Relaxed structures from a DFT study of an adlayer of SiH3 on Mo/Si-terminated tetragonal MoSi2(110)

They can include metastable forms and reference structures, such as a clean host or a free molecule. Learned potentials proposed many of the starting structures, and made any amorphous part.

A slab (H30Mo28Si66), relaxed in rev-vdW-DF2 with the first 42 atoms held:
124
Lattice="12.0174 0 0 -6.0044 10.4182 0 0 0 25" pbc="T T F"
Si 10.746 0.245 6
Mo 8.155 0.744 6
Si 5.564 1.243 6
Si 3.021 1.733 6
Mo 0.43 2.232 6
Si 9.857 2.732 6
Si 7.314 3.222 6
Mo 4.723 3.721 6
Si 2.132 4.22 6
Si -0.411 4.71 6
Mo -3.002 5.209 6
Si 6.424 5.708 6
Si 3.881 6.198 6
Mo 1.29 6.697 6
Si -1.301 7.197 6
Si -3.844 7.686 6
Mo 5.583 8.186 6
Si 2.992 8.685 6
Si 0.449 9.175 6
Mo -2.142 9.674 6
Si -4.733 10.173 6
Mo 0 0 8.274
Si 9.426 0.499 8.274
Si 6.884 0.989 8.274
Mo 4.293 1.488 8.274
Si 1.702 1.988 8.274
Si -0.841 2.477 8.274
Mo 8.585 2.977 8.274
Si 5.994 3.476 8.274
Si 3.451 3.966 8.274
Mo 0.86 4.465 8.274
Si -1.731 4.964 8.274
Si 7.744 5.454 8.274
Mo 5.153 5.953 8.274
Si 2.562 6.452 8.274
Si 0.019 6.942 8.274
Mo -2.572 7.441 8.274
Si 6.854 7.941 8.274
Si 4.312 8.431 8.274
Mo 1.721 8.93 8.274
Si -0.871 9.429 8.274
Si -3.413 9.919 8.274
Si 10.712 0.243 10.534
Mo 8.161 0.741 10.49
Si 3.004 1.739 10.533
Mo 0.431 2.232 10.513
Si 9.866 2.739 10.544
Si 7.304 3.202 10.544
Mo 4.722 3.711 10.537
Si 2.139 4.218 10.534
Mo 1.31 6.683 10.5
Mo 5.569 8.184 10.487
Si 3.012 8.67 10.528
Si 0.498 9.159 10.536
Si -4.772 10.149 10.506
Si 5.589 1.239 10.588
Si -0.406 4.726 10.595
Mo -2.992 5.221 10.602
Si 6.433 5.727 10.575
Si 3.873 6.196 10.57
Si -1.264 7.206 10.618
Si -3.867 7.69 10.62
Mo -2.136 9.692 10.557
Si -3.572 9.896 12.643
Mo 8.573 2.969 12.719
Si 6.046 3.435 12.746
Si 4.36 8.416 12.734
Si -0.688 9.445 12.655
Mo 11.968 0 12.755
Si 9.386 0.531 12.763
Mo 4.227 1.445 12.838
Si 1.646 1.951 12.777
Si -0.87 2.455 12.755
Si 3.417 3.984 12.765
Mo 0.867 4.393 12.799
Si 7.701 5.554 12.821
Mo 5.117 5.903 12.807
Si 2.478 6.437 12.798
Mo -2.534 7.561 12.831
Mo 1.796 8.924 12.782
Si -1.662 5.087 12.894
Si 6.962 0.968 13.47
Si 0.055 6.953 13.476
Si 6.893 7.929 13.561
H 4.677 6.861 14.22
H 0.434 0.36 14.438
H 5.076 1.607 14.367
H 8.601 2.792 14.532
H 0.322 4.495 14.501
H 1.339 8.753 14.486
H -2.476 7.724 14.643
Si -2.197 9.515 14.589
Si 9.379 4.19 14.862
Si 10.846 0.088 15.14
Si 3.49 2.297 15.062
Si 1.393 3.398 15.243
Si 4.83 5.15 15.166
Si 2.925 9.069 15.173
H -0.954 9.589 15.41
H 10.404 1.48 15.47
H 4.428 3.565 15.474
H -3.324 9.907 15.492
H 3.394 7.711 15.6
H -1.528 3.608 15.672
Si 6.98 1.4 15.84
H 0.42 2.389 15.763
H 8.456 4.926 15.763
H 6.431 2.792 15.88
Si 0.024 6.818 15.852
H 3.649 5.609 15.963
Si 6.935 7.752 15.956
H 5.979 5.027 16.117
H -0.839 5.672 16.275
H 1.419 6.564 16.322
H 7.79 6.587 16.312
H 8.362 1.507 16.392
H 3.776 1.599 16.369
H 1.637 4.309 16.408
H 2.113 9.499 16.367
H 5.58 10.097 16.384
H 5.548 7.487 16.456
H -0.468 8.012 16.599
H -4.569 8.905 16.745
H 6.162 0.555 16.761

A slab (H33Mo28Si67), relaxed in rev-vdW-DF2 with the first 42 atoms held:
128
Lattice="12.0174 0 0 -6.0044 10.4182 0 0 0 25" pbc="T T F"
Si 10.746 0.245 6
Mo 8.155 0.744 6
Si 5.564 1.243 6
Si 3.021 1.733 6
Mo 0.43 2.232 6
Si 9.857 2.732 6
Si 7.314 3.222 6
Mo 4.723 3.721 6
Si 2.132 4.22 6
Si -0.411 4.71 6
Mo -3.002 5.209 6
Si 6.424 5.708 6
Si 3.881 6.198 6
Mo 1.29 6.697 6
Si -1.301 7.197 6
Si -3.844 7.686 6
Mo 5.583 8.186 6
Si 2.992 8.685 6
Si 0.449 9.175 6
Mo -2.142 9.674 6
Si -4.733 10.173 6
Mo 0 0 8.274
Si 9.426 0.499 8.274
Si 6.884 0.989 8.274
Mo 4.293 1.488 8.274
Si 1.702 1.988 8.274
Si -0.841 2.477 8.274
Mo 8.585 2.977 8.274
Si 5.994 3.476 8.274
Si 3.451 3.966 8.274
Mo 0.86 4.465 8.274
Si -1.731 4.964 8.274
Si 7.744 5.454 8.274
Mo 5.153 5.953 8.274
Si 2.562 6.452 8.274
Si 0.019 6.942 8.274
Mo -2.572 7.441 8.274
Si 6.854 7.941 8.274
Si 4.312 8.431 8.274
Mo 1.721 8.93 8.274
Si -0.871 9.429 8.274
Si -3.413 9.919 8.274
Mo 8.153 0.739 10.517
Si 3.016 1.718 10.548
Mo 0.451 2.232 10.482
Si 7.303 3.192 10.542
Mo 4.729 3.723 10.528
Si 2.135 4.204 10.523
Si -0.424 4.697 10.546
Mo -2.993 5.212 10.511
Si 6.458 5.7 10.521
Si 3.884 6.206 10.513
Mo 1.301 6.696 10.521
Si -1.284 7.215 10.541
Si -3.838 7.692 10.548
Mo -2.158 9.67 10.535
Si 10.742 0.281 10.556
Si 5.574 1.211 10.63
Si 9.885 2.731 10.584
Mo 5.574 8.194 10.556
Si 2.988 8.704 10.571
Si 0.417 9.196 10.63
Si -4.723 10.178 10.586
Si 9.397 0.56 12.716
Si 1.627 1.962 12.723
Si 6.022 3.436 12.747
Si 3.459 4.029 12.724
Mo 0.885 4.472 12.717
Mo 5.175 5.928 12.732
Si 2.605 6.426 12.731
Si 6.891 7.972 12.743
Mo 11.985 0.042 12.775
Mo 4.264 1.565 12.793
Mo 8.572 3.019 12.755
Si -1.683 4.875 12.818
Si 7.765 5.481 12.796
Si -0.018 6.953 12.76
Mo -2.575 7.383 12.765
Si 4.308 8.382 12.844
Mo 1.734 8.874 12.804
Si -3.4 9.962 13.073
Si 6.838 1.005 13.326
Si -0.832 9.382 13.381
Si -0.899 2.479 13.479
H 0.892 3.778 14.347
H 8.941 2.615 14.426
H 4.664 6.187 14.425
H -3.168 7.556 14.403
H 2.009 9.309 14.506
H 0.075 0.097 14.632
H 4.287 1.25 14.551
H -1.573 4.912 14.8
Si 4.873 9.412 14.909
Si 3.714 2.778 14.96
Si 7.842 3.957 14.991
Si 1.664 5.249 14.984
Si -1.843 6.429 14.971
H 3.114 4.532 15.125
Si 6.163 5.681 15.136
Si 2.123 7.635 15.069
H -0.397 6.796 15.271
H 6.764 2.925 15.436
Si -3.715 9.678 15.362
H 3.717 10.192 15.405
H 3.559 7.704 15.537
H 2.417 2.408 15.586
H -4.641 8.558 15.639
H 6.83 6.904 15.665
Si 7.035 1.161 15.784
Si -0.864 9.552 15.834
Si -0.752 2.51 15.874
H 4.695 3.108 16.026
H -2.509 8.932 16.007
H 8.484 1.145 16.12
H 5.504 8.712 16.057
H 0.77 10.015 16.088
H 0.655 2.154 16.221
H 8.699 4.019 16.221
H 2.038 0.376 16.325
H 1.098 4.892 16.331
H 5.364 5.19 16.315
H -2.563 6.47 16.285
H 1.38 7.961 16.329
H 4.601 0.375 16.466
H 10.412 1.476 16.53
H -1.044 3.793 16.58
H -0.644 8.549 16.922
H 6.31 1.595 17.023

A slab (H33Mo28Si67), relaxed in rev-vdW-DF2 with the first 42 atoms held:
128
Lattice="12.0174 0 0 -6.0044 10.4182 0 0 0 25" pbc="T T F"
Si 10.746 0.245 6
Mo 8.155 0.744 6
Si 5.564 1.243 6
Si 3.021 1.733 6
Mo 0.43 2.232 6
Si 9.857 2.732 6
Si 7.314 3.222 6
Mo 4.723 3.721 6
Si 2.132 4.22 6
Si -0.411 4.71 6
Mo -3.002 5.209 6
Si 6.424 5.708 6
Si 3.881 6.198 6
Mo 1.29 6.697 6
Si -1.301 7.197 6
Si -3.844 7.686 6
Mo 5.583 8.186 6
Si 2.992 8.685 6
Si 0.449 9.175 6
Mo -2.142 9.674 6
Si -4.733 10.173 6
Mo 0 0 8.274
Si 9.426 0.499 8.274
Si 6.884 0.989 8.274
Mo 4.293 1.488 8.274
Si 1.702 1.988 8.274
Si -0.841 2.477 8.274
Mo 8.585 2.977 8.274
Si 5.994 3.476 8.274
Si 3.451 3.966 8.274
Mo 0.86 4.465 8.274
Si -1.731 4.964 8.274
Si 7.744 5.454 8.274
Mo 5.153 5.953 8.274
Si 2.562 6.452 8.274
Si 0.019 6.942 8.274
Mo -2.572 7.441 8.274
Si 6.854 7.941 8.274
Si 4.312 8.431 8.274
Mo 1.721 8.93 8.274
Si -0.871 9.429 8.274
Si -3.413 9.919 8.274
Mo 8.171 0.75 10.545
Si 3.01 1.728 10.533
Mo 0.443 2.221 10.512
Mo -2.987 5.213 10.515
Si 6.45 5.692 10.513
Si 3.882 6.197 10.517
Mo 1.297 6.694 10.537
Si -1.28 7.221 10.523
Si -3.848 7.687 10.532
Mo 5.591 8.19 10.531
Si 2.986 8.701 10.532
Mo -2.17 9.664 10.508
Si 10.761 0.264 10.565
Si 5.569 1.211 10.613
Si 9.891 2.733 10.588
Si 7.317 3.195 10.553
Mo 4.717 3.732 10.559
Si 2.121 4.214 10.571
Si -0.411 4.697 10.561
Si 0.417 9.205 10.604
Si -4.737 10.169 10.579
Si 9.443 0.592 12.729
Mo 4.227 1.484 12.746
Si 1.654 2.033 12.714
Si 6.001 3.419 12.742
Si -1.702 5.014 12.724
Si 7.745 5.462 12.748
Mo 5.193 5.958 12.741
Si 2.601 6.479 12.745
Si 4.304 8.356 12.709
Mo 8.603 3.008 12.798
Si 3.439 4.046 12.848
Mo 0.864 4.547 12.807
Si -0.006 7.046 12.781
Mo -2.599 7.408 12.764
Si 6.877 7.909 12.784
Mo 1.748 8.966 12.75
Si -3.352 9.929 12.793
Mo 6.008 10.3 12.975
Si 6.762 1.013 13.251
Si -0.9 9.451 13.375
Si -0.953 2.865 13.669
H 2.492 10.04 13.986
H -0.371 1.206 14.121
H -3.336 7.802 14.295
H 4.718 6.197 14.445
H 8.756 2.451 14.459
H 4.096 1.456 14.592
H 1.005 4.211 14.559
Si 3.704 3.03 14.899
Si 2.088 7.972 15.003
H 3.718 8.006 15.025
Si 7.871 3.981 15.058
Si 6.271 5.786 15.129
Si -2.141 6.582 15.103
Si 4.929 9.289 15.136
H 6.602 2.986 15.228
Si 1.691 5.637 15.202
Si -4.717 10.249 15.243
H -2.712 5.183 15.329
H -0.688 6.293 15.361
H 3.076 5.087 15.481
H 7.079 6.996 15.481
H 2.182 0.958 15.591
H 2.41 2.806 15.591
Si 6.715 1.339 15.665
H -4.047 8.983 15.668
Si -0.772 9.42 15.739
H 3.965 10.181 15.841
H 4.728 3.433 15.889
Si -0.852 2.841 16.057
H 5.538 8.29 16.056
H 8.055 1.182 16.314
H 2.005 8.646 16.347
H 0.508 10.124 16.275
H 8.405 3.66 16.427
H 5.513 5.491 16.398
H -2.623 7.264 16.353
H -0.373 8.141 16.397
H -5.77 10.399 16.359
H 0.54 2.496 16.463
H 0.99 5.366 16.503
H -1.865 10.057 16.532
H -1.152 4.18 16.639
H 5.712 1.675 16.729
H 10.239 1.839 16.661

A slab (H33Mo28Si67), relaxed in rev-vdW-DF2 with the first 42 atoms held:
128
Lattice="12.0174 0 0 -6.0044 10.4182 0 0 0 25" pbc="T T F"
Si 10.746 0.245 6
Mo 8.155 0.744 6
Si 5.564 1.243 6
Si 3.021 1.733 6
Mo 0.43 2.232 6
Si 9.857 2.732 6
Si 7.314 3.222 6
Mo 4.723 3.721 6
Si 2.132 4.22 6
Si -0.411 4.71 6
Mo -3.002 5.209 6
Si 6.424 5.708 6
Si 3.881 6.198 6
Mo 1.29 6.697 6
Si -1.301 7.197 6
Si -3.844 7.686 6
Mo 5.583 8.186 6
Si 2.992 8.685 6
Si 0.449 9.175 6
Mo -2.142 9.674 6
Si -4.733 10.173 6
Mo 0 0 8.274
Si 9.426 0.499 8.274
Si 6.884 0.989 8.274
Mo 4.293 1.488 8.274
Si 1.702 1.988 8.274
Si -0.841 2.477 8.274
Mo 8.585 2.977 8.274
Si 5.994 3.476 8.274
Si 3.451 3.966 8.274
Mo 0.86 4.465 8.274
Si -1.731 4.964 8.274
Si 7.744 5.454 8.274
Mo 5.153 5.953 8.274
Si 2.562 6.452 8.274
Si 0.019 6.942 8.274
Mo -2.572 7.441 8.274
Si 6.854 7.941 8.274
Si 4.312 8.431 8.274
Mo 1.721 8.93 8.274
Si -0.871 9.429 8.274
Si -3.413 9.919 8.274
Mo 8.167 0.739 10.503
Si 3.012 1.72 10.544
Mo 0.443 2.228 10.477
Mo 4.715 3.727 10.549
Si 2.141 4.2 10.534
Si -0.425 4.691 10.535
Mo -2.998 5.216 10.503
Si 6.444 5.697 10.516
Si 3.87 6.206 10.523
Si -1.287 7.213 10.549
Mo 5.585 8.191 10.508
Mo -2.157 9.657 10.549
Si 10.741 0.277 10.57
Si 5.586 1.216 10.615
Si 9.889 2.727 10.576
Si 7.289 3.193 10.56
Mo 1.301 6.699 10.561
Si -3.85 7.683 10.556
Si 3.002 8.706 10.553
Si 0.438 9.207 10.631
Si -4.725 10.172 10.569
Mo 4.273 1.505 12.741
Si 1.631 2.008 12.718
Mo 8.585 3.013 12.727
Mo 0.856 4.47 12.697
Si -1.694 4.887 12.726
Mo 5.164 5.993 12.71
Si 9.401 0.579 12.75
Si 3.445 4.027 12.793
Si 7.7 5.467 12.759
Si 2.614 6.513 12.794
Si -0.025 6.983 12.767
Mo -2.615 7.321 12.808
Si 6.839 7.952 12.765
Si 4.341 8.442 12.798
Mo 1.766 8.951 12.817
Mo 5.982 10.407 12.801
Si 6.016 3.412 12.894
Si -3.386 9.947 12.91
Si 6.871 1.025 13.339
Si -0.816 9.434 13.348
Si -0.866 2.558 13.464
H -3.482 7.669 14.275
H 8.837 2.616 14.427
H 4.623 6.208 14.388
H 0.429 0.422 14.47
H 0.831 4.344 14.516
H 4.232 1.372 14.573
H 6.217 3.522 14.572
H 1.384 8.628 14.556
Si 1.774 5.646 14.819
Si 3.639 2.86 14.868
Si 7.849 4.077 14.923
Si 6.158 5.825 15.081
Si -2.262 6.403 15.129
Si 4.874 10.002 15.076
Si 2.952 8.646 15.21
Si -3.779 9.776 15.18
H -2.693 4.872 15.343
H 10.169 0.877 15.42
H 2.27 2.63 15.409
H 2.931 4.978 15.515
H 3.341 7.215 15.452
H -0.868 6.182 15.612
H 6.683 7.108 15.629
H -4.7 8.714 15.647
Si 7.017 1.091 15.73
H 1.009 6.429 15.829
H -2.555 8.998 15.829
Si -0.973 9.542 15.766
Si -0.761 2.742 15.899
H 4.566 3.239 15.967
H 2.139 0.565 16.056
H 8.42 1.099 16.224
H -0.251 4.123 16.206
H 5.415 5.222 16.243
H 0.679 10.068 16.195
H 7.892 3.459 16.292
H 5.608 9.678 16.347
H -2.988 6.887 16.351
H 0.275 1.816 16.451
H 4.582 0.273 16.61
H -0.568 8.379 16.62
H 2.396 9.001 16.56
H 6.175 1.883 16.672
H 10.034 2.622 16.755

A slab (H33Mo28Si67), relaxed in rev-vdW-DF2 with the first 42 atoms held:
128
Lattice="12.0174 0 0 -6.0044 10.4182 0 0 0 25" pbc="T T F"
Si 10.746 0.245 6
Mo 8.155 0.744 6
Si 5.564 1.243 6
Si 3.021 1.733 6
Mo 0.43 2.232 6
Si 9.857 2.732 6
Si 7.314 3.222 6
Mo 4.723 3.721 6
Si 2.132 4.22 6
Si -0.411 4.71 6
Mo -3.002 5.209 6
Si 6.424 5.708 6
Si 3.881 6.198 6
Mo 1.29 6.697 6
Si -1.301 7.197 6
Si -3.844 7.686 6
Mo 5.583 8.186 6
Si 2.992 8.685 6
Si 0.449 9.175 6
Mo -2.142 9.674 6
Si -4.733 10.173 6
Mo 0 0 8.274
Si 9.426 0.499 8.274
Si 6.884 0.989 8.274
Mo 4.293 1.488 8.274
Si 1.702 1.988 8.274
Si -0.841 2.477 8.274
Mo 8.585 2.977 8.274
Si 5.994 3.476 8.274
Si 3.451 3.966 8.274
Mo 0.86 4.465 8.274
Si -1.731 4.964 8.274
Si 7.744 5.454 8.274
Mo 5.153 5.953 8.274
Si 2.562 6.452 8.274
Si 0.019 6.942 8.274
Mo -2.572 7.441 8.274
Si 6.854 7.941 8.274
Si 4.312 8.431 8.274
Mo 1.721 8.93 8.274
Si -0.871 9.429 8.274
Si -3.413 9.919 8.274
Mo 8.163 0.737 10.514
Mo 0.44 2.226 10.48
Mo 4.713 3.712 10.538
Si 2.14 4.199 10.535
Si -0.428 4.692 10.533
Mo -3 5.213 10.492
Si 6.447 5.699 10.515
Si 3.866 6.204 10.524
Si -1.284 7.214 10.547
Mo 5.588 8.205 10.504
Si 10.741 0.281 10.572
Si 5.586 1.217 10.623
Si 3.012 1.72 10.551
Si 9.885 2.732 10.579
Si 7.289 3.193 10.562
Mo 1.304 6.701 10.558
Si -3.845 7.687 10.556
Si 3 8.703 10.55
Si 0.441 9.204 10.635
Mo -2.153 9.665 10.554
Si -4.724 10.172 10.582
Si 1.624 2.003 12.721
Mo 8.582 3.01 12.743
Mo 0.849 4.47 12.693
Si -1.708 4.895 12.735
Si 7.703 5.49 12.744
Mo 5.161 5.982 12.657
Si 9.409 0.579 12.756
Mo 4.279 1.524 12.758
Si 3.453 4.039 12.79
Si 2.635 6.492 12.812
Si -0.02 6.972 12.762
Mo -2.596 7.34 12.768
Si 6.852 7.943 12.773
Si 4.356 8.429 12.764
Mo 5.969 10.414 12.82
Si 6.015 3.477 12.86
Mo 1.779 8.942 12.857
Si -3.389 9.937 12.953
Si 6.852 1.038 13.351
Si -0.824 9.414 13.359
Si -0.866 2.585 13.486
H 8.911 2.51 14.392
H -3.202 7.617 14.39
H 0.448 0.419 14.482
H 0.825 4.298 14.497
H 1.26 8.59 14.517
H 4.231 1.347 14.571
H 6.251 3.546 14.816
Si 1.767 5.605 14.797
Si 3.634 2.842 14.88
Si 7.769 3.934 14.944
H 7.428 5.428 15.059
Si -2.199 6.358 15.14
Si 5.126 6.43 15.079
Si 2.962 8.757 15.117
Si 4.888 10.102 15.142
H -2.281 4.827 15.2
Si -3.801 9.711 15.219
H 3.636 7.27 15.315
H 2.267 2.575 15.409
H 2.933 4.882 15.435
H 10.25 1.01 15.482
H -0.788 6.62 15.535
H -4.688 8.583 15.6
Si 7.033 1.035 15.746
H 5.945 7.459 15.799
Si -0.997 9.542 15.798
Si -0.696 2.798 15.931
H 1.077 6.377 15.868
H -2.563 8.965 15.908
H 4.551 3.208 15.994
H 2.061 0.46 16.142
H 8.462 1.016 16.167
H -0.129 4.163 16.236
H 4.845 5.454 16.193
H 0.697 10.025 16.223
H 8.126 3.507 16.332
H 0.344 1.85 16.436
H -3 6.715 16.361
H 5.642 9.79 16.404
H 4.566 0.346 16.539
H 2.38 8.675 16.503
H 6.272 1.852 16.737
H 10.137 2.701 16.84
H -0.59 8.488 16.779

A slab (H33Mo28Si67), relaxed in rev-vdW-DF2 with the first 42 atoms held:
128
Lattice="12.0174 0 0 -6.0044 10.4182 0 0 0 25" pbc="T T F"
Si 10.746 0.245 6
Mo 8.155 0.744 6
Si 5.564 1.243 6
Si 3.021 1.733 6
Mo 0.43 2.232 6
Si 9.857 2.732 6
Si 7.314 3.222 6
Mo 4.723 3.721 6
Si 2.132 4.22 6
Si -0.411 4.71 6
Mo -3.002 5.209 6
Si 6.424 5.708 6
Si 3.881 6.198 6
Mo 1.29 6.697 6
Si -1.301 7.197 6
Si -3.844 7.686 6
Mo 5.583 8.186 6
Si 2.992 8.685 6
Si 0.449 9.175 6
Mo -2.142 9.674 6
Si -4.733 10.173 6
Mo 0 0 8.274
Si 9.426 0.499 8.274
Si 6.884 0.989 8.274
Mo 4.293 1.488 8.274
Si 1.702 1.988 8.274
Si -0.841 2.477 8.274
Mo 8.585 2.977 8.274
Si 5.994 3.476 8.274
Si 3.451 3.966 8.274
Mo 0.86 4.465 8.274
Si -1.731 4.964 8.274
Si 7.744 5.454 8.274
Mo 5.153 5.953 8.274
Si 2.562 6.452 8.274
Si 0.019 6.942 8.274
Mo -2.572 7.441 8.274
Si 6.854 7.941 8.274
Si 4.312 8.431 8.274
Mo 1.721 8.93 8.274
Si -0.871 9.429 8.274
Si -3.413 9.919 8.274
Si 10.719 0.217 10.543
Mo 8.146 0.759 10.537
Si 5.564 1.235 10.511
Si 3.003 1.743 10.539
Mo 0.426 2.228 10.511
Si 9.881 2.735 10.529
Si 7.314 3.241 10.519
Mo 1.307 6.69 10.534
Mo 5.58 8.19 10.495
Si 0.48 9.138 10.488
Mo -2.145 9.672 10.528
Si -4.787 10.159 10.497
Mo 4.733 3.707 10.566
Si 2.149 4.231 10.583
Si -0.395 4.731 10.554
Mo -2.989 5.218 10.551
Si 6.427 5.743 10.561
Si 3.898 6.214 10.618
Si -1.277 7.181 10.583
Si -3.877 7.686 10.582
Si 3.019 8.665 10.609
Si -0.753 9.326 12.586
Si -3.598 9.859 12.589
Si 9.452 0.486 12.749
Si 6.89 1.045 12.747
Si 1.662 1.96 12.745
Mo -0.027 0.056 12.783
Mo 4.239 1.329 12.798
Si -0.851 2.489 12.829
Mo 8.595 2.989 12.76
Si 6.037 3.464 12.783
Mo 0.845 4.382 12.766
Si -1.68 5.004 12.763
Si 7.743 5.479 12.758
Mo 5.22 5.894 12.818
Mo -2.559 7.518 12.839
Mo 1.696 9.014 12.786
Si 3.423 4.098 12.943
Si 2.57 6.498 13.008
Si 4.309 8.428 13.252
Si 0.01 6.901 13.484
Si 6.855 7.936 13.456
H 3.107 1.865 14.007
H -2.175 8.217 14.447
H 8.152 3.309 14.462
H 2.599 6.476 14.53
H 1.791 8.63 14.517
H -5.506 10.303 14.477
H 0.596 4.209 14.588
H 5.19 6.132 14.592
Si -2.114 10.042 14.621
Si 5.118 2.149 14.995
Si 2.207 4.015 14.973
Si 1.579 10.276 14.963
Si -0.547 1.139 15.123
Si 9.725 2.869 15.117
Si -2.976 6.511 15.061
H 6.568 1.541 15.222
Si 5.351 4.526 15.178
H 7.891 5.572 15.24
H 8.752 0.64 15.43
H -1.537 4.106 15.467
H -3.351 10.144 15.46
H 2.268 2.662 15.6
Si 4.035 8.183 15.602
H -1.031 9.646 15.565
H 6.708 4.582 15.805
H 0.566 1.738 15.917
H -1.921 5.925 15.923
Si 0.184 6.905 15.908
Si 6.936 7.975 15.943
H 10.805 0.243 16.119
H 2.267 5.024 16.061
H -3.375 7.588 16.149
H 3.92 6.845 16.244
H 5.366 8.65 16.248
H 0.847 9.868 16.197
H 4.442 1.681 16.271
H 4.468 4.886 16.335
H 1.556 7.377 16.265
H 8.982 2.544 16.39
H 3.167 9.093 16.424
H 0.028 5.576 16.574
H -0.739 7.861 16.598
H -4.712 9.19 16.731
H 6.568 6.847 16.846
